Relaxed structures from a DFT study of S on Si's site at the triple Shockley stacking fault (5,3) on (0001) in SiC (P63mc); 4H polytype

They can include metastable forms, forms that only their symmetry keeps from distorting, and reference structures, such as a clean host or a free molecule. Many lattices were held, and may come from another functional. Learned potentials proposed many of the starting structures, and made any amorphous part.

A periodic cell with the fault and a point defect at one site (144 C, 1 S and 143 Si atoms), relaxed in r2SCAN:
288
Lattice="9.2277 -5.3276 0 0 10.6552 0 -1.538 -0.8879 30.1988" pbc="T T T"
Si 4.618 -2.666 0.008
Si 7.694 -2.667 0.008
Si 0.004 -0.002 0.008
Si 3.08 -0.002 0.008
Si 6.156 -0.002 0.008
Si 1.542 2.662 0.008
Si 4.618 2.662 0.008
Si 7.694 2.662 0.008
Si 0.004 5.325 0.009
Si 3.08 5.325 0.008
Si 6.156 5.325 0.008
Si 1.543 7.99 0.008
C 4.617 -2.665 1.9
C 7.693 -2.666 1.9
C 0.003 -0.002 1.9
C 3.079 -0.001 1.9
C 6.155 -0.002 1.9
C 1.541 2.662 1.9
C 4.617 2.662 1.9
C 7.693 2.662 1.9
C 0.003 5.326 1.901
C 3.079 5.326 1.9
C 6.155 5.326 1.9
C 1.542 7.99 1.9
Si 6.155 -3.554 2.526
Si 1.541 -0.889 2.526
Si 4.617 -0.889 2.525
Si 7.693 -0.89 2.526
Si 0.003 1.774 2.526
Si 3.079 1.774 2.526
Si 6.155 1.774 2.526
Si 1.541 4.438 2.526
Si 4.617 4.438 2.526
Si 7.693 4.438 2.525
Si 0.003 7.102 2.525
Si 3.079 7.102 2.526
C 6.153 -3.553 4.411
C 1.54 -0.889 4.411
C 4.616 -0.889 4.411
C 7.691 -0.889 4.411
C 0.002 1.774 4.411
C 3.078 1.774 4.411
C 6.153 1.774 4.411
C 1.54 4.438 4.411
C 4.615 4.438 4.411
C 7.691 4.438 4.411
C 0.002 7.102 4.411
C 3.078 7.102 4.411
Si 7.691 -4.441 5.044
Si 3.077 -1.777 5.043
Si 6.153 -1.777 5.044
Si 1.539 0.887 5.044
Si 4.615 0.886 5.044
Si 7.691 0.887 5.044
Si 0.001 3.55 5.044
Si 3.077 3.55 5.044
Si 6.153 3.55 5.043
Si 1.539 6.214 5.044
Si 4.615 6.214 5.044
Si 0.001 8.878 5.044
C 7.689 -4.441 6.936
C 3.075 -1.777 6.935
C 6.151 -1.777 6.936
C 1.537 0.887 6.935
C 4.613 0.887 6.936
C 7.689 0.887 6.936
C -0.001 3.551 6.935
C 3.075 3.551 6.936
C 6.151 3.551 6.935
C 1.537 6.215 6.936
C 4.613 6.214 6.936
C -0.001 8.879 6.935
Si 6.151 -3.553 7.561
Si 1.537 -0.888 7.561
Si 4.613 -0.889 7.561
Si 7.689 -0.889 7.561
Si -0.001 1.775 7.561
Si 3.075 1.775 7.561
Si 6.151 1.775 7.562
Si 1.537 4.439 7.561
Si 4.613 4.439 7.561
Si 7.689 4.439 7.561
Si -0.001 7.103 7.561
Si 3.075 7.103 7.561
C 6.149 -3.552 9.448
C 1.536 -0.887 9.447
C 4.612 -0.888 9.448
C 7.687 -0.887 9.448
C -0.003 1.777 9.447
C 3.073 1.776 9.448
C 6.15 1.776 9.448
C 1.535 4.44 9.448
C 4.611 4.44 9.447
C 7.687 4.44 9.448
C -0.002 7.104 9.448
C 3.073 7.104 9.448
Si 4.611 -2.663 10.076
Si 7.686 -2.663 10.075
Si -0.003 0.001 10.075
Si 3.074 0.001 10.075
Si 6.149 0.001 10.076
Si 1.535 2.665 10.075
Si 4.611 2.664 10.075
Si 7.687 2.665 10.076
Si -0.003 5.329 10.075
Si 3.073 5.328 10.075
Si 6.148 5.328 10.075
Si 1.536 7.993 10.075
C 4.61 -2.662 11.964
C 7.685 -2.662 11.962
C -0.004 0.003 11.962
C 3.072 0.002 11.963
C 6.148 0.002 11.964
C 1.534 2.666 11.962
C 4.61 2.665 11.963
C 7.686 2.666 11.964
C -0.005 5.33 11.962
C 3.071 5.329 11.962
C 6.147 5.329 11.961
C 1.534 7.995 11.961
Si 7.684 -4.438 12.588
Si 3.072 -1.773 12.59
Si 6.147 -1.774 12.591
Si 1.534 0.891 12.589
Si 4.609 0.89 12.592
Si 7.686 0.891 12.591
Si -0.005 3.554 12.589
Si 3.071 3.553 12.589
Si 6.147 3.554 12.59
Si 1.533 6.22 12.588
Si 4.609 6.217 12.59
Si -0.003 8.883 12.59
C 7.681 -4.437 14.471
C 3.071 -1.772 14.478
C 6.146 -1.772 14.48
C 1.532 0.892 14.476
C 4.607 0.893 14.482
C 7.684 0.892 14.48
C -0.005 3.555 14.473
C 3.07 3.555 14.476
C 6.147 3.554 14.478
C 1.532 6.223 14.471
C 4.607 6.217 14.478
C -0.004 8.885 14.478
Si 6.146 -3.55 15.104
Si 1.534 -0.882 15.102
Si 4.608 -0.884 15.106
Si 7.687 -0.886 15.106
Si -0.01 1.778 15.101
Si 3.065 1.782 15.107
Si 6.146 1.78 15.106
Si 1.531 4.448 15.101
Si 4.607 4.441 15.102
Si 7.684 4.445 15.103
Si -0.004 7.109 15.104
Si 3.069 7.106 15.103
C 6.142 -3.55 16.99
C 1.535 -0.88 16.995
C 4.605 -0.881 17
C 7.688 -0.886 16.99
C -0.015 1.774 16.973
C 3.053 1.79 17.002
C 6.141 1.782 17
C 4.606 4.439 16.995
C 7.683 4.444 16.99
C 1.533 4.454 16.973
C -0.006 7.112 16.99
C 3.069 7.108 16.99
Si 4.607 -2.664 17.624
Si 7.685 -2.665 17.626
Si -0.009 0.013 17.619
Si 3.066 0.024 17.602
Si 6.154 0 17.623
Si 4.588 2.662 17.602
Si 7.687 2.671 17.624
Si -0.001 5.333 17.626
Si 3.061 5.33 17.619
Si 6.144 5.329 17.618
Si 1.534 7.999 17.618
Si 1.496 2.689 17.655
C 4.606 -2.675 19.516
C 7.648 -2.673 19.517
C -0.016 0.015 19.512
C 3.106 -0.026 19.528
C 6.162 -0.005 19.512
C 4.652 2.652 19.528
C 7.696 2.677 19.516
C 1.388 2.751 19.455
C 3.055 5.334 19.512
C 6.132 5.307 19.513
C -0.012 5.369 19.517
C 1.546 8.02 19.513
Si 6.135 -3.562 20.137
Si 1.503 -0.867 20.145
Si 7.7 -0.893 20.131
Si 0.002 1.81 20.114
Si 1.51 4.422 20.114
Si 7.682 4.445 20.138
Si 4.579 4.46 20.145
Si 0.001 7.123 20.137
Si 3.068 7.108 20.138
Si 4.655 -0.913 20.159
Si 6.195 1.754 20.159
S 3.495 1.535 20.322
C 6.149 -3.561 22.026
C 1.541 -0.883 22.023
C 4.625 -0.906 22.039
C 7.694 -0.89 22.025
C -0.006 1.778 22.016
C 6.174 1.776 22.039
C 1.532 4.444 22.016
C 4.611 4.434 22.023
C 7.69 4.442 22.025
C 0.007 7.11 22.026
C 3.075 7.103 22.025
C 3.112 1.756 22.064
Si 7.691 -4.439 22.647
Si 1.509 0.886 22.64
Si 0.004 3.549 22.647
Si 3.063 3.579 22.64
Si 1.538 6.215 22.647
Si 3.081 -1.782 22.655
Si 6.164 -1.789 22.658
Si 4.663 0.86 22.668
Si 7.707 0.884 22.658
Si 6.16 3.551 22.655
Si 4.613 6.217 22.653
Si -0.002 8.88 22.653
C 7.697 -4.442 24.537
C 3.08 -1.779 24.539
C 6.161 -1.782 24.544
C 1.554 0.89 24.526
C 7.7 0.884 24.544
C 0.006 3.549 24.538
C 3.083 3.538 24.526
C 6.157 3.551 24.539
C 1.544 6.212 24.537
C 4.619 6.211 24.538
C 0.007 8.878 24.538
C 4.633 0.877 24.551
Si 4.62 -2.667 25.171
Si 7.698 -2.668 25.173
Si 0.008 -0.001 25.166
Si 3.088 -0.004 25.169
Si 6.167 -0.008 25.18
Si 1.542 2.662 25.166
Si 4.624 2.657 25.169
Si 7.696 2.661 25.171
Si 0.009 5.323 25.172
Si 3.082 5.323 25.166
Si 6.159 5.326 25.171
Si 1.544 7.987 25.17
C 4.619 -2.667 27.063
C 7.696 -2.667 27.065
C 0.008 -0.001 27.059
C 3.081 -0.003 27.061
C 6.161 -0.005 27.07
C 1.544 2.661 27.06
C 4.619 2.661 27.062
C 7.695 2.662 27.063
C 0.006 5.324 27.065
C 3.081 5.322 27.059
C 6.158 5.325 27.063
C 1.543 7.988 27.063
Si 7.696 -4.442 27.688
Si 3.081 -1.779 27.688
Si 6.158 -1.78 27.691
Si 1.545 0.886 27.687
Si 4.62 0.885 27.688
Si 7.697 0.885 27.691
Si 0.006 3.549 27.688
Si 3.082 3.548 27.688
Si 6.157 3.549 27.688
Si 1.544 6.212 27.688
Si 4.619 6.212 27.687
Si 0.006 8.877 27.687
C 7.695 -4.442 29.574
C 3.08 -1.778 29.574
C 6.156 -1.779 29.576
C 1.542 0.886 29.574
C 4.618 0.886 29.574
C 7.695 0.886 29.576
C 0.005 3.549 29.575
C 3.08 3.549 29.574
C 6.156 3.549 29.574
C 1.543 6.213 29.574
C 4.618 6.213 29.574
C 0.004 8.878 29.573

A periodic cell with the fault and a point defect at one site (144 C, 1 S and 143 Si atoms), relaxed in r2SCAN:
288
Lattice="9.2277 -5.3276 0 0 10.6552 0 -1.538 -0.8879 30.1988" pbc="T T T"
Si 4.614 -2.665 0.022
Si 7.69 -2.664 0.026
Si 0.001 0 0.022
Si 3.076 -0.002 0.021
Si 6.153 -0.002 0.021
Si 1.537 2.663 0.021
Si 4.614 2.663 0.02
Si 7.691 2.663 0.021
Si 0 5.327 0.022
Si 3.076 5.328 0.021
Si 6.153 5.328 0.021
Si 1.538 7.991 0.026
C 4.615 -2.664 1.912
C 7.691 -2.664 1.915
C 0.002 0 1.912
C 3.078 -0.001 1.912
C 6.153 -0.001 1.912
C 1.539 2.664 1.912
C 4.616 2.664 1.911
C 7.692 2.664 1.912
C 0.001 5.328 1.912
C 3.077 5.328 1.912
C 6.154 5.328 1.912
C 1.54 7.991 1.915
Si 6.154 -3.552 2.534
Si 1.54 -0.888 2.534
Si 4.616 -0.888 2.533
Si 7.691 -0.888 2.534
Si 0.002 1.776 2.534
Si 3.078 1.776 2.532
Si 6.154 1.776 2.532
Si 1.539 4.44 2.533
Si 4.616 4.44 2.532
Si 7.692 4.44 2.533
Si 0.002 7.103 2.534
Si 3.078 7.103 2.534
C 6.154 -3.552 4.418
C 1.54 -0.888 4.418
C 4.616 -0.888 4.418
C 7.692 -0.888 4.418
C 0.002 1.776 4.418
C 3.078 1.776 4.417
C 6.154 1.776 4.417
C 1.54 4.44 4.418
C 4.616 4.44 4.417
C 7.692 4.44 4.418
C 0.002 7.103 4.418
C 3.078 7.103 4.418
Si 7.692 -4.44 5.046
Si 3.078 -1.776 5.046
Si 6.154 -1.776 5.046
Si 1.54 0.888 5.046
Si 4.616 0.888 5.045
Si 7.692 0.888 5.046
Si 0.002 3.552 5.046
Si 3.078 3.552 5.045
Si 6.154 3.552 5.045
Si 1.54 6.216 5.046
Si 4.616 6.216 5.046
Si 0.002 8.879 5.046
C 7.691 -4.44 6.936
C 3.077 -1.776 6.936
C 6.154 -1.776 6.936
C 1.54 0.888 6.936
C 4.615 0.888 6.936
C 7.691 0.888 6.936
C 0.002 3.552 6.936
C 3.077 3.552 6.936
C 6.153 3.551 6.936
C 1.539 6.216 6.937
C 4.615 6.215 6.936
C 0.001 8.879 6.936
Si 6.153 -3.552 7.558
Si 1.539 -0.888 7.557
Si 4.616 -0.888 7.557
Si 7.692 -0.888 7.557
Si 0.002 1.775 7.557
Si 3.077 1.776 7.557
Si 6.153 1.775 7.556
Si 1.54 4.44 7.557
Si 4.615 4.44 7.557
Si 7.691 4.439 7.557
Si 0.001 7.103 7.558
Si 3.078 7.104 7.557
C 6.153 -3.552 9.443
C 1.538 -0.888 9.442
C 4.616 -0.888 9.442
C 7.693 -0.889 9.442
C 0.001 1.775 9.442
C 3.077 1.776 9.442
C 6.153 1.775 9.442
C 1.54 4.44 9.442
C 4.615 4.44 9.442
C 7.69 4.439 9.442
C 0.001 7.104 9.444
C 3.077 7.105 9.442
Si 4.615 -2.663 10.066
Si 7.692 -2.664 10.066
Si 0 -0.001 10.064
Si 3.077 -0.001 10.064
Si 6.155 -0.001 10.064
Si 1.539 2.664 10.064
Si 4.616 2.664 10.064
Si 7.69 2.663 10.066
Si 0.002 5.327 10.066
Si 3.077 5.329 10.064
Si 6.152 5.327 10.066
Si 1.539 7.993 10.066
C 3.077 0 11.949
C 1.539 2.665 11.949
C 4.616 2.664 11.949
C 4.616 -2.662 11.953
C 7.693 -2.665 11.953
C -0.002 -0.001 11.951
C 6.157 -0.002 11.95
C 7.69 2.663 11.953
C 0.003 5.328 11.953
C 3.077 5.331 11.95
C 6.151 5.328 11.953
C 1.539 7.994 11.953
Si 7.688 -4.441 12.575
Si 3.077 -1.775 12.574
Si 6.156 -1.778 12.575
Si 1.538 0.887 12.567
Si 4.617 0.887 12.567
Si 7.694 0.887 12.575
Si 0.002 3.552 12.574
Si 3.078 3.554 12.567
Si 6.153 3.552 12.574
Si 1.539 6.219 12.575
Si 4.615 6.219 12.575
Si -0.001 8.878 12.575
C 7.687 -4.442 14.464
C 3.077 -1.774 14.464
C 6.158 -1.778 14.463
C 1.535 0.886 14.45
C 4.62 0.886 14.45
C 7.696 0.885 14.464
C 0.003 3.551 14.464
C 3.077 3.557 14.45
C 6.152 3.551 14.464
C 1.54 6.222 14.464
C 4.615 6.221 14.463
C -0.003 8.877 14.464
Si 3.077 1.776 15.046
Si 6.153 -3.551 15.092
Si 1.532 -0.888 15.077
Si 4.622 -0.888 15.076
Si 7.693 -0.889 15.091
Si -0.003 1.771 15.077
Si 6.157 1.77 15.076
Si 1.542 4.447 15.076
Si 4.612 4.446 15.076
Si 7.689 4.439 15.091
Si 0.001 7.104 15.092
Si 3.077 7.106 15.091
C 3.076 1.776 16.926
C 6.152 -3.552 16.987
C 1.529 -0.889 16.963
C 4.623 -0.889 16.963
C 7.694 -0.89 16.984
C -0.005 1.769 16.963
C 6.158 1.769 16.963
C 1.541 4.449 16.963
C 4.611 4.448 16.963
C 7.686 4.438 16.984
C 0 7.104 16.987
C 3.076 7.108 16.984
Si 3.076 -0.005 17.534
Si 1.534 2.666 17.534
Si 4.617 2.666 17.533
Si 4.613 -2.659 17.613
Si 7.695 -2.666 17.613
Si -0.003 -0.001 17.605
Si 6.154 -0.001 17.605
Si 7.685 2.662 17.613
Si 0.004 5.325 17.613
Si 3.076 5.33 17.605
Si 6.147 5.324 17.613
Si 1.539 7.997 17.613
C 3.075 0.047 19.426
C 1.578 2.64 19.426
C 4.571 2.639 19.426
C 7.711 -2.671 19.511
C 4.608 -2.642 19.511
C -0.007 -0.003 19.505
C 6.156 -0.004 19.505
C 7.666 2.657 19.511
C 0.016 5.311 19.512
C 3.075 5.334 19.505
C 6.134 5.311 19.511
C 1.542 8.014 19.511
S 3.074 1.775 19.938
Si 7.698 -0.894 20.15
Si 7.679 4.434 20.15
Si 3.075 7.114 20.15
Si 6.151 -3.552 20.15
Si 1.521 -0.869 20.161
Si 4.628 -0.87 20.161
Si 0.008 1.752 20.161
Si 6.142 1.752 20.16
Si 1.561 4.444 20.161
Si 4.588 4.443 20.16
Si -0.001 7.103 20.15
C 6.15 -3.553 22.032
C 1.54 -0.875 22.037
C 4.609 -0.875 22.037
C 7.69 -0.89 22.032
C 0.013 1.771 22.038
C 6.136 1.771 22.037
C 1.547 4.429 22.037
C 4.602 4.429 22.037
C 7.686 4.438 22.032
C -0.002 7.103 22.032
C 3.074 7.105 22.032
C 3.075 1.775 22.396
Si 7.693 -4.441 22.667
Si 3.075 -1.769 22.667
Si 6.148 -1.772 22.667
Si 1.556 0.898 22.732
Si 4.593 0.898 22.732
Si 7.683 0.887 22.667
Si 0.005 3.547 22.667
Si 3.075 3.529 22.732
Si 6.144 3.547 22.667
Si 1.54 6.211 22.667
Si 4.609 6.211 22.667
Si 0 8.883 22.667
C 7.686 -4.444 24.553
C 3.075 -1.772 24.552
C 6.155 -1.778 24.553
C 1.505 0.869 24.613
C 4.645 0.868 24.612
C 7.691 0.883 24.553
C 0.003 3.549 24.553
C 6.146 3.548 24.552
C 3.074 3.588 24.613
C 1.538 6.219 24.553
C 4.611 6.219 24.553
C -0.006 8.878 24.553
Si 4.615 -2.661 25.184
Si 7.691 -2.668 25.185
Si -0.015 -0.009 25.213
Si 3.075 0.004 25.202
Si 6.164 -0.009 25.213
Si 1.541 2.66 25.202
Si 4.608 2.66 25.202
Si 7.686 2.659 25.185
Si 0.003 5.326 25.185
Si 3.075 5.343 25.212
Si 6.146 5.326 25.185
Si 1.535 7.994 25.185
C 4.616 -2.661 27.078
C 7.691 -2.668 27.079
C -0.014 -0.009 27.099
C 3.075 -0.003 27.091
C 6.164 -0.008 27.098
C 1.536 2.664 27.092
C 4.615 2.664 27.092
C 7.687 2.659 27.079
C 0.003 5.327 27.079
C 3.075 5.342 27.098
C 6.147 5.327 27.078
C 1.535 7.994 27.079
Si 7.684 -4.443 27.709
Si 3.076 -1.776 27.705
Si 6.156 -1.78 27.709
Si 1.533 0.885 27.707
Si 4.617 0.885 27.707
Si 7.694 0.885 27.709
Si 0 3.551 27.705
Si 3.076 3.556 27.707
Si 6.151 3.551 27.705
Si 1.537 6.22 27.709
Si 4.614 6.22 27.709
Si -0.005 8.875 27.709
C 7.687 -4.439 29.594
C 3.076 -1.778 29.59
C 6.153 -1.78 29.593
C 1.537 0.887 29.592
C 4.615 0.886 29.592
C 7.693 0.888 29.593
C -0.001 3.552 29.591
C 3.076 3.553 29.592
C 6.154 3.552 29.591
C 1.536 6.217 29.593
C 4.616 6.217 29.593
C 0 8.876 29.594

A periodic cell with the fault and a point defect at one site (144 C, 1 S and 143 Si atoms), relaxed in r2SCAN:
288
Lattice="9.2277 -5.3276 0 0 10.6552 0 -1.538 -0.8879 30.1988" pbc="T T T"
Si 4.62 -2.666 0.007
Si 7.696 -2.667 0.007
Si 0.006 -0.002 0.007
Si 3.082 -0.002 0.007
Si 6.158 -0.002 0.008
Si 1.544 2.662 0.008
Si 4.62 2.662 0.008
Si 7.696 2.662 0.008
Si 0.006 5.325 0.008
Si 3.082 5.326 0.008
Si 6.157 5.325 0.007
Si 1.545 7.99 0.007
C 4.618 -2.664 1.899
C 7.693 -2.665 1.899
C 0.004 -0.001 1.899
C 3.08 -0.001 1.899
C 6.156 -0.001 1.899
C 1.542 2.663 1.899
C 4.618 2.663 1.9
C 7.694 2.663 1.899
C 0.004 5.327 1.9
C 3.08 5.327 1.899
C 6.155 5.327 1.899
C 1.542 7.991 1.899
Si 6.155 -3.552 2.525
Si 1.541 -0.888 2.525
Si 4.617 -0.888 2.525
Si 7.693 -0.889 2.525
Si 0.003 1.775 2.525
Si 3.079 1.775 2.525
Si 6.155 1.775 2.525
Si 1.541 4.439 2.525
Si 4.617 4.439 2.525
Si 7.693 4.439 2.525
Si 0.004 7.103 2.525
Si 3.08 7.103 2.525
C 6.152 -3.552 4.41
C 1.538 -0.888 4.41
C 4.614 -0.888 4.411
C 7.69 -0.888 4.41
C 0 1.776 4.41
C 3.076 1.776 4.411
C 6.152 1.776 4.411
C 1.538 4.44 4.411
C 4.614 4.44 4.411
C 7.69 4.44 4.411
C 0 7.104 4.41
C 3.076 7.104 4.411
Si 7.689 -4.439 5.043
Si 3.076 -1.775 5.044
Si 6.151 -1.775 5.043
Si 1.538 0.888 5.043
Si 4.614 0.888 5.044
Si 7.689 0.888 5.043
Si 0 3.552 5.043
Si 3.075 3.552 5.043
Si 6.151 3.552 5.044
Si 1.538 6.216 5.043
Si 4.613 6.216 5.043
Si 0 8.88 5.043
C 7.686 -4.438 6.935
C 3.073 -1.774 6.935
C 6.148 -1.775 6.935
C 1.535 0.89 6.935
C 4.611 0.889 6.936
C 7.686 0.889 6.935
C -0.004 3.553 6.935
C 3.072 3.553 6.935
C 6.148 3.553 6.935
C 1.535 6.217 6.935
C 4.61 6.217 6.935
C -0.003 8.881 6.935
Si 6.148 -3.55 7.561
Si 1.534 -0.886 7.561
Si 4.61 -0.887 7.562
Si 7.686 -0.886 7.561
Si -0.004 1.778 7.561
Si 3.072 1.778 7.561
Si 6.148 1.777 7.562
Si 1.534 4.441 7.561
Si 4.61 4.441 7.561
Si 7.686 4.441 7.561
Si -0.004 7.105 7.561
Si 3.072 7.105 7.561
C 6.145 -3.55 9.447
C 1.533 -0.884 9.446
C 4.608 -0.886 9.448
C 7.683 -0.885 9.447
C -0.006 1.779 9.447
C 3.07 1.778 9.447
C 6.147 1.778 9.449
C 1.532 4.442 9.447
C 4.607 4.441 9.446
C 7.684 4.442 9.447
C -0.006 7.107 9.447
C 3.07 7.106 9.447
Si 4.608 -2.662 10.077
Si 7.683 -2.661 10.074
Si -0.006 0.003 10.075
Si 3.07 0.003 10.076
Si 6.146 0.003 10.077
Si 1.532 2.667 10.075
Si 4.608 2.666 10.076
Si 7.684 2.667 10.077
Si -0.007 5.331 10.074
Si 3.069 5.33 10.075
Si 6.144 5.329 10.074
Si 1.532 7.996 10.074
C 4.606 -2.661 11.965
C 7.68 -2.66 11.96
C -0.008 0.005 11.961
C 3.069 0.004 11.963
C 6.143 0.004 11.965
C 1.53 2.668 11.961
C 4.606 2.667 11.963
C 7.683 2.668 11.965
C -0.009 5.333 11.96
C 3.067 5.331 11.961
C 6.141 5.329 11.959
C 1.531 7.999 11.959
Si 7.677 -4.437 12.584
Si 3.068 -1.771 12.591
Si 6.143 -1.772 12.592
Si 1.531 0.893 12.589
Si 4.605 0.893 12.594
Si 7.681 0.892 12.593
Si -0.01 3.556 12.587
Si 3.067 3.554 12.589
Si 6.143 3.555 12.591
Si 1.528 6.224 12.584
Si 4.604 6.217 12.591
Si -0.007 8.886 12.591
C 7.671 -4.437 14.464
C 3.068 -1.769 14.48
C 6.141 -1.77 14.482
C 1.528 0.894 14.476
C 4.601 0.895 14.484
C 7.679 0.894 14.482
C -0.01 3.557 14.47
C 3.065 3.557 14.476
C 6.142 3.555 14.48
C 1.526 6.23 14.464
C 4.601 6.216 14.48
C -0.008 8.889 14.48
Si 6.139 -3.549 15.104
Si 1.532 -0.878 15.106
Si 4.604 -0.881 15.108
Si 7.683 -0.885 15.107
Si -0.02 1.776 15.09
Si 3.059 1.785 15.111
Si 6.141 1.78 15.109
Si 4.602 4.439 15.106
Si 7.679 4.448 15.102
Si 1.527 4.457 15.09
Si -0.009 7.112 15.104
Si 3.063 7.108 15.102
C 6.133 -3.548 16.99
C 1.536 -0.876 17.003
C 4.601 -0.877 17.004
C 7.683 -0.885 16.994
C -0.033 1.767 16.953
C 3.04 1.796 17.011
C 6.135 1.781 17.004
C 4.602 4.435 17.003
C 7.677 4.446 16.99
C 1.529 4.472 16.953
C -0.013 7.117 16.99
C 3.063 7.11 16.99
Si 4.599 -2.662 17.622
Si 7.68 -2.664 17.627
Si -0.012 0.016 17.613
Si 3.066 0.03 17.613
Si 6.15 0 17.624
Si 1.454 2.712 17.621
Si 4.583 2.657 17.613
Si 7.68 2.675 17.622
Si -0.005 5.335 17.627
Si 3.055 5.329 17.613
Si 6.138 5.331 17.618
Si 1.528 8.001 17.618
C 1.211 2.852 19.371
C 4.588 -2.674 19.515
C 7.607 -2.675 19.519
C -0.014 0.02 19.508
C 6.158 -0.003 19.519
C 7.685 2.691 19.516
C 3.051 5.329 19.508
C 6.123 5.308 19.513
C -0.032 5.404 19.519
C 1.54 8.025 19.514
C 3.136 -0.005 19.557
C 4.648 2.614 19.557
Si 6.111 -3.565 20.14
Si 1.512 -0.863 20.146
Si 7.697 -0.892 20.129
Si -0.043 1.818 20.101
Si 4.578 4.449 20.146
Si 1.479 4.455 20.102
Si 7.679 4.453 20.137
Si -0.01 7.144 20.14
Si 3.059 7.105 20.137
Si 4.66 -0.922 20.16
S 3.277 1.659 20.237
Si 6.204 1.753 20.16
C 6.152 -3.565 22.029
C 1.546 -0.887 22.025
C 4.635 -0.909 22.039
C 7.701 -0.895 22.025
C 3.156 1.729 22.036
C 0.005 1.777 22.009
C 6.181 1.767 22.039
C 1.54 4.434 22.009
C 4.617 4.432 22.024
C 7.695 4.439 22.025
C 0.011 7.11 22.029
C 3.078 7.099 22.025
Si 7.698 -4.442 22.646
Si 1.525 0.88 22.634
Si 0.011 3.545 22.645
Si 3.076 3.566 22.634
Si 1.543 6.209 22.646
Si 3.086 -1.785 22.654
Si 6.173 -1.794 22.659
Si 4.68 0.849 22.681
Si 7.716 0.878 22.659
Si 6.165 3.547 22.654
Si 4.617 6.213 22.655
Si 0.004 8.878 22.655
C 7.702 -4.444 24.536
C 3.085 -1.781 24.538
C 6.166 -1.785 24.544
C 1.56 0.889 24.521
C 7.705 0.881 24.545
C 0.011 3.546 24.536
C 3.087 3.533 24.521
C 6.162 3.547 24.538
C 1.548 6.209 24.536
C 4.622 6.208 24.539
C 0.011 8.877 24.539
C 4.638 0.875 24.554
Si 4.624 -2.67 25.171
Si 7.704 -2.671 25.172
Si 0.013 -0.002 25.164
Si 3.091 -0.007 25.169
Si 6.174 -0.012 25.183
Si 1.547 2.66 25.164
Si 4.628 2.656 25.169
Si 7.701 2.659 25.171
Si 0.013 5.32 25.172
Si 3.085 5.319 25.164
Si 6.163 5.324 25.169
Si 1.548 7.985 25.169
C 4.622 -2.668 27.063
C 7.7 -2.668 27.064
C 0.012 -0.002 27.057
C 3.084 -0.004 27.061
C 6.164 -0.006 27.07
C 1.548 2.659 27.058
C 4.622 2.66 27.061
C 7.699 2.66 27.063
C 0.01 5.323 27.064
C 3.084 5.32 27.057
C 6.161 5.324 27.061
C 1.547 7.987 27.061
Si 7.7 -4.443 27.687
Si 3.084 -1.78 27.688
Si 6.161 -1.782 27.691
Si 1.547 0.885 27.687
Si 4.623 0.884 27.688
Si 7.701 0.884 27.691
Si 0.009 3.547 27.688
Si 3.084 3.547 27.687
Si 6.16 3.549 27.688
Si 1.547 6.211 27.687
Si 4.622 6.211 27.686
Si 0.009 8.876 27.686
C 7.697 -4.443 29.573
C 3.082 -1.778 29.573
C 6.158 -1.779 29.575
C 1.544 0.886 29.573
C 4.62 0.886 29.574
C 7.697 0.886 29.575
C 0.007 3.549 29.574
C 3.082 3.549 29.573
C 6.158 3.549 29.573
C 1.545 6.213 29.573
C 4.62 6.213 29.572
C 0.007 8.878 29.572
